Relaxed structures: R3m GeTe(11-20) on I-42d CdSnP2(101)

3 cells of GeTe(11-20) on 2 of CdSnP2(101), with [2-201] along [010]; the film is strained by +1.9% and −3.1% in the plane and −0.2% along its normal. The learned potential PET-MAD placed the film on the substrate, for up to three pairs of terminations. DFT then relaxed up to 6 Å on each side of the interface, with the rest of the substrate held and the rest of the film rigid, and the same atoms of each slab alone.

The interface (20 Cd, 33 Ge, 40 P, 20 Sn and 33 Te atoms), relaxed in r2SCAN+rVV10:
146
Lattice="5.9115 0 0 0 12.987 0 0 0 61.44" pbc="T T F"
P 2.355 7.151 6.5
Cd 2.759 9.719 7.27
P 1.536 12.006 7.311
Cd 5.034 3.222 7.413
P 3.956 5.86 7.43
Sn 3.137 1.017 7.939
Sn 0.231 7.298 8.108
P 1.375 2.85 8.72
P 4.79 9.378 8.739
Sn 0.167 11.456 9.371
Sn 2.785 4.839 9.521
P 4.396 0.248 10.046
P 1.484 6.83 10.217
Cd 3.107 8.804 10.688
Cd 5.879 2.18 10.786
P 4.369 4.184 11.39
P 1.477 10.684 11.412
Cd 0 6.143 12.079
Cd 2.956 12.637 12.079
P 1.478 1.631 12.778
P 4.434 8.124 12.778
Sn 2.956 3.569 13.395
Sn 0 10.063 13.395
P 1.524 5.529 14.053
P 4.48 12.022 14.053
Sn 0 0.995 14.71
Sn 2.956 7.489 14.71
P 4.434 2.934 15.327
P 1.478 9.427 15.327
Cd 0 4.915 16.026
Cd 2.956 11.408 16.026
P 1.431 0.381 16.684
P 4.387 6.874 16.684
Cd 2.956 2.341 17.342
Cd 0 8.834 17.342
P 1.478 4.321 18.041
P 4.434 10.815 18.041
Sn 2.956 6.26 18.658
Sn 0 12.753 18.658
P 4.48 1.726 19.316
P 1.524 8.22 19.316
Sn 0 3.686 19.974
Sn 2.956 10.179 19.974
P 4.434 5.625 20.59
P 1.478 12.118 20.59
Cd 2.956 1.112 21.29
Cd 0 7.605 21.29
P 1.431 3.072 21.948
P 4.387 9.565 21.948
Cd 2.956 5.031 22.606
Cd 0 11.525 22.606
P 4.434 0.519 23.305
P 1.478 7.012 23.305
Sn 0 2.457 23.922
Sn 2.956 8.951 23.922
P 4.48 4.417 24.58
P 1.524 10.911 24.58
Sn 0 6.377 25.238
Sn 2.956 12.87 25.238
P 1.478 1.822 25.854
P 4.434 8.315 25.854
Cd 2.956 3.803 26.553
Cd 0 10.296 26.553
P 1.472 5.808 27.172
P 4.402 12.232 27.247
Cd 5.88 1.251 27.849
Cd 2.994 7.761 27.921
P 4.377 3.224 28.559
P 1.491 9.719 28.597
Sn 5.855 5.207 29.046
Sn 3.045 11.571 29.29
P 1.587 0.575 29.749
P 4.483 7.134 29.94
Sn 2.879 2.582 30.515
Sn 0.121 9.042 30.584
P 1.337 4.565 31.015
P 4.448 10.883 31.387
Cd 5.91 0.011 31.606
Cd 3.275 6.082 32.052
P 4.52 2.096 32.336
Ge 5.394 4.312 32.571
Te 1.535 8.331 32.998
Ge 4.097 9.343 33.449
Te 1.25 0.203 34.165
Ge 3.999 0.555 34.189
Te 1.434 4.319 34.307
Te 4.064 10.762 35.851
Te 4.129 6.618 35.982
Ge 1.145 11.159 36.063
Te 4.084 2.337 36.233
Ge 0.986 2.449 36.209
Ge 0.95 6.576 36.233
Ge 3.98 8.816 37.95
Te 1.165 0.003 38.149
Ge 3.97 4.82 38.131
Ge 4.04 0.356 38.233
Te 1.155 4.527 38.214
Te 1.131 8.721 38.213
Te 4.106 2.263 40.281
Ge 1.015 2.538 40.278
Te 4.106 6.592 40.281
Ge 1.015 6.867 40.278
Te 4.106 10.921 40.281
Ge 1.015 11.196 40.278
Te 1.151 0.098 42.365
Ge 3.97 0.374 42.362
Te 1.151 4.427 42.365
Ge 3.97 4.703 42.362
Te 1.151 8.756 42.365
Ge 3.97 9.032 42.362
Te 4.106 2.263 44.448
Ge 1.015 2.538 44.445
Te 4.106 6.592 44.448
Ge 1.015 6.867 44.445
Te 4.106 10.921 44.448
Ge 1.015 11.196 44.445
Te 1.151 0.098 46.531
Ge 3.97 0.374 46.528
Te 1.151 4.427 46.531
Ge 3.97 4.703 46.528
Te 1.151 8.756 46.531
Ge 3.97 9.032 46.528
Te 4.106 2.263 48.614
Ge 1.015 2.538 48.611
Te 4.106 6.592 48.614
Ge 1.015 6.867 48.611
Te 4.106 10.921 48.614
Ge 1.015 11.196 48.611
Ge 3.883 0.274 50.569
Ge 3.883 4.603 50.569
Ge 3.883 8.932 50.569
Te 1.155 0.092 50.67
Te 1.155 4.421 50.67
Te 1.155 8.75 50.67
Te 4.12 2.21 52.786
Te 4.12 6.539 52.786
Te 4.12 10.868 52.786
Ge 1.062 2.346 53.023
Ge 1.062 6.675 53.023
Ge 1.062 11.004 53.023
Ge 3.882 0.09 54.59
Ge 3.882 4.419 54.59
Ge 3.882 8.748 54.59
Te 1.192 0.077 54.898
Te 1.192 4.406 54.898
Te 1.192 8.735 54.898

The strained slab of R3m GeTe(11-20) alone (33 Ge and 33 Te atoms), relaxed in r2SCAN+rVV10:
66
Lattice="5.9115 0 0 0 12.987 0 0 0 34.56" pbc="T T F"
Te 1.231 0.084 6.845
Te 1.23 4.414 6.844
Te 1.233 8.742 6.846
Ge 3.884 0.076 7.12
Ge 3.882 4.404 7.12
Ge 3.885 8.733 7.12
Ge 1.087 2.353 8.715
Ge 1.085 6.681 8.715
Ge 1.085 11.01 8.715
Te 4.154 2.205 8.921
Te 4.152 6.534 8.921
Te 4.152 10.863 8.921
Te 1.193 0.095 11.026
Te 1.193 4.424 11.026
Te 1.192 8.753 11.026
Ge 3.908 0.286 11.161
Ge 3.907 4.615 11.161
Ge 3.906 8.944 11.161
Te 4.144 2.276 13.111
Ge 1.052 2.551 13.108
Te 4.144 6.605 13.111
Ge 1.052 6.88 13.108
Te 4.144 10.934 13.111
Ge 1.052 11.209 13.108
Te 1.188 0.112 15.194
Ge 4.008 0.387 15.191
Te 1.188 4.441 15.194
Ge 4.008 4.716 15.191
Te 1.188 8.77 15.194
Ge 4.008 9.045 15.191
Te 4.144 2.276 17.278
Ge 1.052 2.551 17.274
Te 4.144 6.605 17.278
Ge 1.052 6.88 17.274
Te 4.144 10.934 17.278
Ge 1.052 11.209 17.274
Te 1.188 0.112 19.361
Ge 4.008 0.387 19.358
Te 1.188 4.441 19.361
Ge 4.008 4.716 19.358
Te 1.188 8.77 19.361
Ge 4.008 9.045 19.358
Te 4.144 2.276 21.444
Ge 1.052 2.551 21.441
Te 4.144 6.605 21.444
Ge 1.052 6.88 21.441
Te 4.144 10.934 21.444
Ge 1.052 11.209 21.441
Ge 3.92 0.287 23.399
Ge 3.92 4.616 23.399
Ge 3.92 8.945 23.399
Te 1.192 0.105 23.5
Te 1.192 4.434 23.5
Te 1.192 8.763 23.5
Te 4.157 2.223 25.616
Te 4.157 6.552 25.616
Te 4.157 10.881 25.616
Ge 1.099 2.359 25.853
Ge 1.099 6.688 25.853
Ge 1.099 11.017 25.853
Ge 3.92 0.104 27.419
Ge 3.92 4.433 27.419
Ge 3.92 8.761 27.419
Te 1.229 0.09 27.728
Te 1.229 4.419 27.728
Te 1.229 8.748 27.728

The interface (20 Cd, 33 Ge, 40 P, 20 Sn and 33 Te atoms), relaxed in r2SCAN+rVV10:
146
Lattice="5.9115 0 0 0 12.987 0 0 0 64" pbc="T T F"
P 1.097 8.113 7.556
Cd 2.901 6.565 8.012
Cd 2.492 9.853 8.799
P 1.277 12.086 8.987
P 4.625 5.204 9.093
Sn 0.013 7.31 9.68
P 1.445 2.951 10.101
Sn 2.622 0.808 10.174
P 4.441 9.287 10.35
Sn 2.991 4.752 10.996
Sn 5.848 11.264 10.978
P 1.492 6.703 11.645
P 4.498 0.296 11.683
Cd 0.086 2.338 12.258
Cd 2.928 8.699 12.349
P 4.399 4.187 12.996
P 1.413 10.689 12.96
Cd 0 6.143 13.636
Cd 2.956 12.637 13.636
P 1.478 1.631 14.336
P 4.434 8.124 14.336
Sn 2.956 3.569 14.952
Sn 0 10.063 14.952
P 1.524 5.529 15.61
P 4.48 12.022 15.61
Sn 0 0.995 16.268
Sn 2.956 7.489 16.268
P 4.434 2.934 16.885
P 1.478 9.427 16.885
Cd 0 4.915 17.584
Cd 2.956 11.408 17.584
P 1.431 0.381 18.242
P 4.387 6.874 18.242
Cd 2.956 2.341 18.9
Cd 0 8.834 18.9
P 1.478 4.321 19.599
P 4.434 10.815 19.599
Sn 2.956 6.26 20.216
Sn 0 12.753 20.216
P 4.48 1.726 20.874
P 1.524 8.22 20.874
Sn 0 3.686 21.532
Sn 2.956 10.179 21.532
P 4.434 5.625 22.148
P 1.478 12.118 22.148
Cd 2.956 1.112 22.848
Cd 0 7.605 22.848
P 1.431 3.072 23.505
P 4.387 9.565 23.505
Cd 2.956 5.031 24.163
Cd 0 11.525 24.163
P 4.434 0.519 24.863
P 1.478 7.012 24.863
Sn 0 2.457 25.479
Sn 2.956 8.951 25.479
P 4.48 4.417 26.137
P 1.524 10.911 26.137
Sn 0 6.377 26.795
Sn 2.956 12.87 26.795
P 1.478 1.822 27.412
P 4.434 8.315 27.412
Cd 2.956 3.803 28.111
Cd 0 10.296 28.111
P 1.482 5.838 28.72
P 4.34 12.189 28.819
Cd 5.866 1.159 29.331
Cd 3.081 7.713 29.571
P 4.544 3.233 29.993
P 1.473 9.675 30.185
Sn 5.904 5.274 30.654
Sn 2.916 11.616 30.85
P 1.501 0.645 31.291
P 4.387 7.009 31.718
Sn 2.868 2.717 31.77
Sn 5.867 9.003 32.08
P 1.774 4.87 32.374
P 4.379 10.931 32.877
Cd 5.791 0.065 33.127
Cd 0.092 3.69 33.746
P 4.22 2.045 33.751
Te 0.909 9.223 34.907
Ge 3.879 9.597 35.044
Te 1.097 0.712 35.721
Ge 3.808 0.919 35.797
Ge 3.689 5.029 35.861
Te 1.016 5.107 36.045
Ge 0.809 7.619 37.349
Te 3.963 11.215 37.45
Ge 1.044 11.691 37.6
Te 3.953 2.921 37.745
Te 3.923 7.119 37.662
Ge 0.859 3.08 37.859
Te 1.051 0.576 39.723
Ge 3.778 9.522 39.702
Ge 3.838 5.279 39.803
Te 0.972 9.288 39.816
Ge 3.831 0.844 39.915
Te 0.987 5.032 39.876
Te 3.969 2.815 41.862
Ge 0.877 3.091 41.859
Te 3.969 7.144 41.862
Ge 0.877 7.42 41.859
Te 3.969 11.473 41.862
Ge 0.877 11.749 41.859
Te 1.013 0.651 43.945
Ge 3.833 0.926 43.942
Te 1.013 4.98 43.945
Ge 3.833 5.255 43.942
Te 1.013 9.309 43.945
Ge 3.833 9.584 43.942
Te 3.969 2.815 46.029
Ge 0.877 3.091 46.026
Te 3.969 7.144 46.029
Ge 0.877 7.42 46.026
Te 3.969 11.473 46.029
Ge 0.877 11.749 46.026
Te 1.013 0.651 48.112
Ge 3.833 0.926 48.109
Te 1.013 4.98 48.112
Ge 3.833 5.255 48.109
Te 1.013 9.309 48.112
Ge 3.833 9.584 48.109
Te 3.969 2.815 50.195
Ge 0.877 3.091 50.192
Te 3.969 7.144 50.195
Ge 0.877 7.42 50.192
Te 3.969 11.473 50.195
Ge 0.877 11.749 50.192
Ge 3.745 0.827 52.15
Ge 3.745 5.155 52.15
Ge 3.745 9.485 52.15
Te 1.017 0.644 52.251
Te 1.017 4.973 52.251
Te 1.017 9.302 52.251
Te 3.983 2.762 54.367
Te 3.983 7.091 54.367
Te 3.983 11.42 54.367
Ge 0.924 2.898 54.604
Ge 0.924 7.227 54.604
Ge 0.924 11.556 54.604
Ge 3.745 0.643 56.17
Ge 3.745 4.972 56.17
Ge 3.745 9.301 56.17
Te 1.054 0.629 56.479
Te 1.054 4.958 56.479
Te 1.054 9.287 56.479
